Relaxed structures from a DFT study of F on O's site in amorphous In-Ga oxide (In:Ga = 1:1)

They can include metastable forms and reference structures, such as a clean host or a free molecule. Learned potentials proposed many of the starting structures, and made any amorphous part.

A periodic cell (FGa36In36O107, charge +1), relaxed in r2SCAN:
180
Lattice="13.2129 0 0 0 13.2129 0 0 0 13.2129" pbc="T T T"
O 11.832 11.624 0.022
O 2.727 7.888 0.139
O 1.951 11.023 0.142
O 5.784 0.194 0.189
O 12.83 3.408 0.244
Ga 13.167 5.185 0.192
In 8.108 8.436 0.176
O 8.885 12.11 0.268
In 4.696 2.109 0.493
Ga 12.608 0.02 0.6
O 2.773 0.936 0.641
O 6.314 3.644 0.59
O 9.985 7.591 0.809
O 11.143 1.167 0.864
Ga 2.855 6.239 0.919
In 13.153 10.219 0.987
In 10.02 5.525 1.226
O 6.692 7.263 1.184
In 3.136 9.618 1.214
O 1.224 5.646 1.499
Ga 2.36 12.506 1.527
O 3.492 3.52 1.603
Ga 6.767 0.227 1.728
O 8.288 1.383 1.736
O 4.465 6.013 1.872
O 8.749 9.633 1.891
O 0.482 12.197 1.902
Ga 8.967 11.438 1.956
O 0.175 1.418 2.082
In 11.868 2.836 2.074
O 3.797 11.501 2.131
O 8.325 5.104 2.338
In 2.027 2.306 2.372
In 7.387 3.261 2.389
Ga 10.185 8.585 2.401
O 1.321 9.322 2.37
O 5.617 1.465 2.533
O 11.49 4.855 2.528
O 11.695 9.591 2.53
Ga 5.54 7.45 2.609
O 4.455 8.87 2.613
O 7.412 12.143 2.844
O 10.28 12.237 2.999
Ga 4.202 4.392 3.109
O 2.463 0.386 3.33
Ga 1.08 5.304 3.319
O 0.656 3.543 3.588
O 9.913 7.23 3.57
In 9.331 0.786 3.652
O 5.943 4.201 3.676
In 4.763 10.634 3.708
In 0.32 0.214 3.778
O 10.928 2.114 3.807
O 2.85 5.432 3.916
In 8.13 6.185 4.106
In 4.4 0.904 4.152
O 3.48 2.801 4.179
O 0.095 6.56 4.164
In 0.64 8.62 4.16
O 8.354 2.678 4.263
O 6.289 7.135 4.254
In 11.273 10.767 4.253
O 6.519 9.826 4.418
In 11.35 5.989 4.507
O 9.363 10.399 4.875
In 7.506 11.558 5.039
O 12.771 11.98 4.979
O 2.442 7.712 5.136
O 5.27 12.454 5.057
Ga 10.211 3.191 5.177
O 9.549 4.994 5.163
O 12.008 8.914 5.184
In 6.785 3.419 5.439
O 8.57 0.029 5.479
Ga 0.34 3.199 5.495
O 0.247 1.375 5.554
O 11.945 4.165 5.6
O 3.984 10.265 5.58
Ga 6.494 8.482 5.686
Ga 2.78 5.998 5.755
O 1.181 9.974 5.834
Ga 3.616 3.284 5.977
O 8.305 7.835 5.977
O 5.129 2.159 6.08
O 1.907 4.066 6.124
Ga 2.755 9.129 6.215
O 4.371 4.999 6.326
O 7.217 5.278 6.36
Ga 9.062 9.484 6.407
Ga 0.75 11.631 6.407
O 10.374 1.913 6.59
Ga 4.277 11.807 6.629
O 2.431 12.486 6.68
O 11.171 6.699 6.772
O 7.455 10.286 6.862
O 7.551 2.263 7
Ga 11.891 8.425 6.954
O 5.447 7.757 7.09
Ga 8.931 0.73 7.211
In 9.062 6.267 7.181
In 12.21 1.079 7.338
Ga 5.729 5.918 7.266
O 2.231 6.186 7.518
O 10.519 9.613 7.529
Ga 5.988 1.26 7.641
O 13.168 3.062 7.677
O 4.528 0.153 7.801
F 2.94 2.36 7.767
In 11.762 4.673 7.753
O 13.052 12.388 7.782
O 9.754 4.506 8.005
O 2.897 8.746 7.98
Ga 2.757 0.406 8.133
O 4.879 10.799 8.061
O 10.272 12.837 8.12
O 7.281 13.11 8.07
O 13.165 8.61 8.229
In 1.638 4.262 8.337
Ga 1.464 7.556 8.435
In 8.06 3.483 8.61
Ga 4.615 9.062 8.631
Ga 10.362 11.092 8.723
O 0.074 5.636 8.815
In 6.844 11.103 8.791
O 6.231 5.089 8.9
O 8.319 6.998 9.026
O 8.98 1.665 9.108
O 6.15 2.219 9.311
O 8.785 10.545 9.495
O 1.835 0.381 9.631
O 12.178 1.089 9.596
O 6.245 9.111 9.611
O 3.127 4.633 9.825
Ga 10.406 0.895 9.947
In 0.037 12.473 9.947
In 4.981 3.72 10.146
O 11.578 10.983 10.133
In 7.476 0.649 10.294
Ga 7.484 5.899 10.326
O 1.355 7.562 10.279
In 8.383 8.674 10.362
O 3.793 9.179 10.442
In 12.942 9.157 10.442
O 1.073 10.736 10.36
O 8.528 4.27 10.506
O 11.761 4.347 10.607
Ga 12.819 5.941 10.581
O 11.71 7.41 10.643
O 6.416 12.171 10.665
O 1.375 2.814 11.007
O 9.5 12.964 11.066
Ga 10.158 4.007 11.365
In 3.08 7.312 11.357
Ga 5.542 9.132 11.447
In 2.805 10.82 11.406
O 3.707 12.687 11.437
O 10.533 2.159 11.473
In 12.643 2.419 11.54
O 6.288 4.742 11.485
Ga 2.435 4.197 11.55
In 2.368 1.039 11.651
O 8.045 6.952 11.724
O 5.15 7.327 11.726
O 3.932 2.694 11.775
O 0.934 5.44 11.833
O 9.89 9.132 11.902
O 7.705 1.81 12.02
O 7.231 9.626 12.002
In 10.211 11.182 11.987
O 0.253 0.475 12.136
Ga 5.335 12.134 12.149
Ga 7.556 3.596 12.33
Ga 11.209 7.823 12.46
O 3.469 5.397 12.564
O 12.707 8.911 12.623
O 4.681 10.423 12.601
In 9.387 0.938 13.027
O 9.253 4.128 13.007
O 11.605 6.008 12.989
In 5.678 5.874 13.162

A periodic cell (FGa36In36O107, charge +1), relaxed in HSE06:
180
Lattice="13.2129 0 0 0 13.2129 0 0 0 13.2129" pbc="T T T"
O 11.825 11.628 0.025
O 5.777 0.211 0.185
Ga 13.184 5.178 0.192
O 2.733 7.885 0.181
In 8.11 8.423 0.159
O 1.958 10.994 0.177
O 12.817 3.414 0.267
O 8.892 12.088 0.275
In 4.684 2.108 0.487
Ga 12.603 0.02 0.599
O 2.774 0.933 0.647
O 6.309 3.608 0.594
O 9.964 7.573 0.813
O 11.139 1.166 0.875
Ga 2.865 6.212 0.904
In 13.126 10.23 1.004
O 6.695 7.234 1.137
In 10.035 5.508 1.203
In 3.079 9.595 1.301
O 1.244 5.627 1.5
Ga 2.363 12.504 1.527
O 3.489 3.508 1.615
Ga 6.742 0.209 1.736
O 8.272 1.346 1.759
O 4.473 5.998 1.848
O 8.712 9.606 1.885
O 0.485 12.211 1.891
Ga 8.915 11.412 1.962
O 0.174 1.425 2.112
In 11.868 2.828 2.083
O 3.764 11.475 2.165
O 8.345 5.053 2.306
In 2.025 2.3 2.372
In 7.371 3.232 2.389
Ga 10.153 8.576 2.401
O 1.269 9.322 2.407
O 5.603 1.454 2.532
O 11.461 4.832 2.537
O 11.642 9.609 2.507
Ga 5.551 7.432 2.553
O 4.511 8.883 2.603
O 7.325 12.072 2.824
O 10.213 12.227 3.009
Ga 4.208 4.377 3.113
O 2.469 0.4 3.33
Ga 1.106 5.307 3.322
In 9.336 0.797 3.65
O 0.682 3.552 3.594
O 9.915 7.217 3.573
O 5.947 4.18 3.68
In 4.816 10.648 3.701
In 0.346 0.211 3.782
O 10.914 2.118 3.804
O 2.871 5.434 3.922
In 4.4 0.913 4.147
In 8.168 6.122 4.052
O 3.494 2.798 4.194
O 0.1 6.556 4.152
O 6.355 7.1 4.168
In 0.643 8.611 4.204
In 11.266 10.769 4.233
O 8.348 2.684 4.259
In 11.359 5.976 4.483
O 6.494 9.828 4.545
O 9.366 10.363 4.831
O 12.811 11.939 4.928
O 5.275 12.48 5.043
O 2.468 7.723 5.126
In 7.538 11.562 5.055
Ga 10.216 3.184 5.178
O 9.559 4.988 5.159
O 12.011 8.923 5.18
In 6.799 3.416 5.445
O 8.577 0.048 5.465
O 0.223 1.376 5.541
Ga 0.348 3.197 5.489
O 3.888 10.351 5.51
O 11.951 4.167 5.581
Ga 6.493 8.351 5.617
Ga 2.786 6.011 5.759
O 1.153 9.93 5.911
Ga 3.624 3.295 5.984
O 8.298 7.864 6.013
O 5.145 2.192 6.103
O 1.912 4.067 6.121
Ga 2.776 9.145 6.201
O 4.353 5.014 6.357
O 7.22 5.271 6.362
Ga 9.067 9.511 6.401
Ga 0.752 11.622 6.394
O 10.379 1.91 6.595
Ga 4.274 11.834 6.598
O 2.42 12.488 6.692
O 11.17 6.707 6.754
O 7.623 10.497 6.92
O 7.565 2.274 7.008
O 5.462 7.725 7.038
Ga 11.893 8.434 6.952
Ga 8.931 0.719 7.214
In 9.062 6.283 7.175
In 12.217 1.104 7.341
Ga 5.738 5.905 7.28
O 2.143 6.204 7.486
O 10.528 9.62 7.519
Ga 5.987 1.279 7.657
F 2.911 2.338 7.735
O 13.159 3.078 7.652
In 11.766 4.701 7.704
O 13.037 12.402 7.744
O 4.524 0.167 7.784
O 9.77 4.533 7.998
O 2.94 8.73 7.957
O 4.929 10.807 7.989
Ga 2.757 0.407 8.135
O 10.249 12.823 8.141
O 7.283 13.154 8.097
In 1.619 4.281 8.312
O 13.15 8.595 8.25
Ga 1.478 7.596 8.439
In 8.104 3.473 8.597
Ga 4.601 9.133 8.662
Ga 10.345 11.075 8.731
O 0.041 5.596 8.843
In 6.871 11.135 8.797
O 6.231 5.101 8.915
O 8.333 7.004 9.021
O 9.004 1.669 9.122
O 6.157 2.235 9.318
O 8.792 10.532 9.544
O 1.831 0.372 9.63
O 12.183 1.063 9.586
O 6.229 9.147 9.608
O 3.119 4.572 9.784
Ga 10.417 0.858 9.945
In 0.042 12.452 9.891
In 4.988 3.719 10.149
O 11.586 10.974 10.122
In 7.492 0.675 10.293
Ga 7.502 5.885 10.302
O 1.382 7.58 10.274
In 8.376 8.668 10.367
O 3.775 9.231 10.448
O 1.069 10.742 10.395
O 8.527 4.26 10.484
In 12.947 9.156 10.456
Ga 12.79 5.912 10.598
O 6.413 12.214 10.649
O 11.756 4.328 10.688
O 11.733 7.41 10.675
O 1.364 2.808 11.059
O 9.51 12.949 11.08
Ga 10.134 3.95 11.355
In 3.066 7.377 11.387
Ga 5.542 9.168 11.449
In 2.796 10.844 11.45
O 3.685 12.707 11.448
O 10.546 2.123 11.479
Ga 2.434 4.203 11.52
O 6.296 4.729 11.493
In 12.638 2.413 11.579
In 2.349 1.045 11.656
O 8.011 6.957 11.697
O 5.118 7.369 11.723
O 3.932 2.705 11.775
O 0.934 5.439 11.828
O 9.894 9.122 11.915
O 7.742 1.808 12.024
O 7.239 9.612 11.999
In 10.216 11.167 11.988
Ga 5.331 12.169 12.128
O 0.252 0.493 12.164
Ga 7.547 3.583 12.354
O 3.467 5.416 12.529
Ga 11.224 7.833 12.481
O 12.707 8.934 12.634
O 4.699 10.466 12.575
In 9.392 0.9 13.037
O 9.245 4.137 12.986
O 11.642 6.043 13.043
In 5.666 5.896 13.108

A periodic cell (FGa36In36O107, charge -1), relaxed in r2SCAN:
180
Lattice="13.2129 0 0 0 13.2129 0 0 0 13.2129" pbc="T T T"
In 5.626 5.8 0.015
O 5.782 0.204 0.145
O 2.746 7.862 0.082
O 1.973 10.98 0.099
O 12.903 3.417 0.215
In 8.057 8.412 0.196
Ga 13.153 5.215 0.253
O 8.968 12.121 0.251
Ga 12.711 0.103 0.524
In 4.646 2.102 0.474
O 2.797 0.93 0.603
O 6.305 3.612 0.586
O 11.201 1.194 0.814
O 9.95 7.601 0.784
Ga 2.841 6.28 0.996
In 13.17 10.249 0.959
In 9.998 5.533 1.22
O 6.663 7.232 1.221
In 3.131 9.577 1.187
Ga 2.418 12.499 1.466
O 1.2 5.691 1.56
Ga 6.779 0.245 1.678
O 8.298 1.402 1.713
O 3.508 3.481 1.659
O 0.533 12.208 1.826
O 8.725 9.65 1.886
Ga 8.995 11.453 1.941
O 4.434 6.009 1.962
O 0.193 1.41 2.069
In 11.898 2.841 2.062
O 3.817 11.447 2.097
O 8.32 5.094 2.349
In 2.053 2.263 2.413
In 7.361 3.254 2.421
Ga 10.161 8.591 2.372
O 1.308 9.294 2.36
O 11.644 9.638 2.445
O 5.625 1.447 2.518
O 11.519 4.871 2.47
O 4.394 8.826 2.643
Ga 5.511 7.421 2.659
O 7.445 12.183 2.81
O 10.284 12.267 3.006
Ga 4.153 4.322 3.211
O 2.49 0.305 3.301
Ga 1.064 5.264 3.363
O 9.898 7.228 3.534
O 0.62 3.506 3.609
In 0.365 0.158 3.736
In 9.273 0.804 3.658
O 10.824 2.183 3.737
O 5.917 4.208 3.664
In 4.706 10.587 3.739
O 2.809 5.351 3.959
In 4.445 0.853 4.147
In 8.106 6.18 4.127
O 3.412 2.693 4.215
O 0.07 6.542 4.164
In 0.704 8.554 4.174
In 11.271 10.749 4.214
O 8.254 2.695 4.317
O 6.288 7.156 4.296
O 6.53 9.819 4.356
In 11.335 5.988 4.488
O 9.363 10.427 4.87
O 12.868 11.857 4.868
In 7.47 11.557 4.999
O 5.243 12.363 5.043
O 9.552 5.018 5.14
O 12.019 8.904 5.138
Ga 10.128 3.206 5.154
O 2.449 7.549 5.216
O 8.514 0.028 5.47
O 0.125 1.349 5.48
Ga 0.303 3.184 5.546
In 6.599 3.477 5.499
O 11.916 4.166 5.589
Ga 6.504 8.544 5.71
O 4.072 10.132 5.653
Ga 2.871 5.797 5.84
O 1.236 9.846 5.824
O 5.119 2.058 6.042
O 8.325 7.852 5.977
Ga 3.217 2.603 6.139
O 1.909 3.995 6.202
Ga 2.81 8.991 6.236
O 4.509 4.99 6.287
Ga 0.781 11.52 6.343
O 7.263 5.312 6.369
Ga 9.069 9.502 6.396
O 10.321 1.908 6.534
O 2.429 12.335 6.598
Ga 4.246 11.752 6.692
O 11.176 6.705 6.76
O 7.426 10.266 6.83
Ga 11.911 8.425 6.915
O 7.503 2.293 7.012
O 5.493 7.808 7.134
Ga 8.88 0.758 7.194
Ga 5.734 5.95 7.244
In 9.07 6.286 7.202
In 12.149 1.039 7.276
O 10.547 9.63 7.489
O 2.305 6.082 7.614
O 12.983 12.298 7.647
Ga 2.663 0.705 7.691
Ga 5.934 1.253 7.66
O 13.14 3.029 7.653
In 11.782 4.679 7.732
O 4.477 0.134 7.786
O 9.77 4.512 8.006
O 2.908 8.676 8.016
O 4.881 10.765 8.123
O 10.261 12.848 8.054
O 7.271 13.118 8.08
O 13.186 8.564 8.197
Ga 1.47 7.472 8.447
F 3.557 3.096 8.508
In 1.677 4.207 8.506
In 8.048 3.501 8.605
Ga 4.643 9.008 8.64
Ga 10.386 11.114 8.681
O 0.089 5.617 8.831
In 6.845 11.103 8.793
O 6.277 5.145 8.903
O 9.005 1.681 9.088
O 8.363 7.019 9.052
O 6.169 2.244 9.344
O 1.882 0.443 9.362
O 8.802 10.547 9.439
O 12.201 1.054 9.526
O 6.272 9.098 9.641
In 0.144 12.472 9.743
Ga 10.436 0.918 9.931
In 4.93 3.832 10.05
O 3.205 5.131 10.127
O 11.62 11 10.069
In 7.481 0.683 10.272
Ga 7.492 5.917 10.348
O 1.308 7.55 10.3
O 1.104 10.739 10.301
In 8.405 8.699 10.378
In 12.955 9.166 10.41
O 8.544 4.283 10.505
O 3.805 9.075 10.451
O 11.788 4.402 10.641
Ga 12.882 5.999 10.603
O 11.707 7.425 10.639
O 1.408 3.013 10.652
O 6.45 12.184 10.663
O 9.536 12.979 11.041
In 3.123 7.135 11.283
In 2.418 1.087 11.362
O 10.601 2.182 11.431
In 12.722 2.517 11.449
Ga 10.172 4.021 11.358
In 2.828 10.759 11.365
O 3.682 12.664 11.392
O 6.29 4.737 11.492
Ga 5.54 9.079 11.461
Ga 2.456 4.243 11.616
O 3.851 2.723 11.733
O 8.107 6.963 11.731
O 5.186 7.277 11.778
O 0.947 5.465 11.91
O 9.913 9.182 11.885
O 7.759 1.811 12.014
O 7.224 9.617 12.023
In 10.298 11.216 11.955
O 0.377 0.642 12.074
Ga 5.323 12.141 12.105
Ga 7.553 3.593 12.319
Ga 11.197 7.847 12.445
O 12.689 8.948 12.603
O 4.689 10.426 12.557
O 3.487 5.318 12.763
In 9.438 0.955 13.008
O 9.262 4.119 13.002
O 11.605 6.041 13.008
O 11.949 11.71 13.126

A periodic cell (FGa36In36O107, charge -1), relaxed in HSE06:
180
Lattice="13.2129 0 0 0 13.2129 0 0 0 13.2129" pbc="T T T"
O 5.779 0.233 0.129
O 2.748 7.847 0.108
O 1.979 10.948 0.124
In 8.035 8.403 0.186
O 9.002 12.111 0.249
O 12.916 3.45 0.268
Ga 13.181 5.241 0.272
Ga 12.732 0.135 0.529
In 4.621 2.104 0.477
O 6.299 3.583 0.589
O 2.816 0.926 0.673
O 11.212 1.22 0.807
O 9.912 7.597 0.77
Ga 2.86 6.256 1.001
In 13.151 10.277 0.968
In 10.003 5.533 1.213
O 6.656 7.214 1.199
In 3.061 9.539 1.256
Ga 2.428 12.491 1.485
O 1.223 5.692 1.583
Ga 6.757 0.247 1.677
O 8.285 1.389 1.723
O 3.501 3.475 1.677
O 0.544 12.223 1.818
O 8.696 9.638 1.876
Ga 8.961 11.441 1.935
O 4.446 5.994 1.965
O 0.193 1.412 2.096
In 11.906 2.842 2.085
O 3.782 11.404 2.126
O 8.327 5.074 2.34
In 2.063 2.243 2.425
In 7.351 3.248 2.422
Ga 10.134 8.588 2.355
O 1.25 9.289 2.388
O 11.595 9.662 2.42
O 5.61 1.433 2.526
O 11.474 4.846 2.493
Ga 5.519 7.406 2.644
O 4.408 8.814 2.644
O 7.398 12.151 2.778
O 10.236 12.259 3.011
Ga 4.157 4.306 3.224
O 2.49 0.299 3.336
Ga 1.089 5.258 3.381
O 9.906 7.221 3.52
In 9.267 0.805 3.65
O 0.638 3.505 3.617
In 0.381 0.156 3.743
O 10.812 2.172 3.733
O 5.918 4.183 3.678
In 4.724 10.576 3.736
O 2.826 5.343 3.981
In 8.133 6.162 4.102
In 4.449 0.851 4.156
O 3.422 2.68 4.223
O 0.063 6.53 4.155
In 0.693 8.535 4.204
In 11.263 10.747 4.196
O 8.255 2.699 4.311
O 6.337 7.15 4.261
O 6.526 9.816 4.382
In 11.334 5.965 4.46
O 12.889 11.826 4.817
O 9.371 10.424 4.868
In 7.482 11.547 4.991
O 5.24 12.361 5.03
Ga 10.125 3.197 5.143
O 9.556 5.013 5.135
O 12.021 8.915 5.14
O 2.438 7.539 5.225
O 8.488 0.036 5.444
O 0.102 1.339 5.475
Ga 0.303 3.169 5.547
In 6.627 3.47 5.504
O 11.916 4.158 5.569
O 4.04 10.147 5.626
Ga 6.529 8.51 5.693
O 1.228 9.82 5.849
Ga 2.864 5.793 5.863
O 8.338 7.859 5.986
O 5.134 2.08 6.054
Ga 3.227 2.606 6.141
O 1.909 3.978 6.204
Ga 2.817 8.985 6.228
O 4.496 5.02 6.327
Ga 0.788 11.511 6.303
O 7.268 5.304 6.376
Ga 9.07 9.512 6.398
O 10.312 1.901 6.525
O 2.427 12.326 6.589
O 11.175 6.703 6.747
Ga 4.249 11.753 6.669
O 7.455 10.308 6.829
Ga 11.907 8.424 6.915
O 7.517 2.295 7.021
O 5.52 7.811 7.121
Ga 8.879 0.736 7.179
In 9.071 6.291 7.202
In 12.129 1.034 7.264
Ga 5.751 5.956 7.252
O 10.543 9.62 7.489
O 13.118 3.03 7.63
O 2.216 6.063 7.608
O 12.975 12.29 7.588
Ga 2.67 0.698 7.664
Ga 5.936 1.262 7.666
In 11.783 4.697 7.68
O 4.483 0.134 7.762
O 9.785 4.527 8.005
O 2.937 8.637 7.999
O 10.244 12.817 8.009
O 4.896 10.767 8.091
O 7.273 13.134 8.081
O 13.176 8.544 8.207
F 3.529 3.108 8.538
In 1.636 4.189 8.502
Ga 1.475 7.485 8.457
In 8.087 3.485 8.598
Ga 4.643 9.031 8.647
Ga 10.369 11.105 8.677
In 6.848 11.118 8.781
O 6.289 5.159 8.914
O 0.045 5.565 8.864
O 8.381 7.031 9.046
O 9.029 1.667 9.096
O 1.868 0.436 9.326
O 6.175 2.257 9.344
O 8.788 10.537 9.43
O 12.203 0.996 9.486
O 6.26 9.121 9.642
In 0.149 12.43 9.652
Ga 10.46 0.917 9.951
In 4.942 3.852 10.042
O 11.626 10.986 10.042
O 3.237 5.157 10.137
In 7.501 0.7 10.265
Ga 7.517 5.912 10.328
O 1.314 7.548 10.303
O 1.101 10.745 10.323
In 8.398 8.708 10.381
In 12.96 9.166 10.419
O 8.55 4.279 10.483
O 3.786 9.093 10.451
O 1.392 3.042 10.633
Ga 12.882 5.993 10.623
O 6.438 12.23 10.635
O 11.732 7.429 10.674
O 11.794 4.417 10.764
O 9.564 12.968 11.046
In 2.396 1.113 11.292
In 3.122 7.156 11.296
O 10.635 2.174 11.428
Ga 10.152 3.991 11.356
In 2.821 10.771 11.397
O 3.64 12.692 11.403
In 12.737 2.567 11.527
O 6.303 4.729 11.501
Ga 5.532 9.106 11.456
Ga 2.471 4.256 11.595
O 3.825 2.721 11.729
O 8.086 6.978 11.705
O 5.164 7.308 11.792
O 0.962 5.465 11.922
O 9.923 9.196 11.874
O 7.812 1.815 12.005
O 7.225 9.607 12.019
In 10.335 11.215 11.958
O 0.411 0.728 12.122
Ga 5.307 12.19 12.071
Ga 7.546 3.582 12.341
Ga 11.204 7.87 12.461
O 4.704 10.478 12.507
O 12.675 8.996 12.607
O 3.501 5.313 12.765
In 9.454 0.929 13.019
O 9.252 4.141 12.99
O 11.649 6.108 13.097
O 11.974 11.748 13.115
In 5.619 5.811 13.201
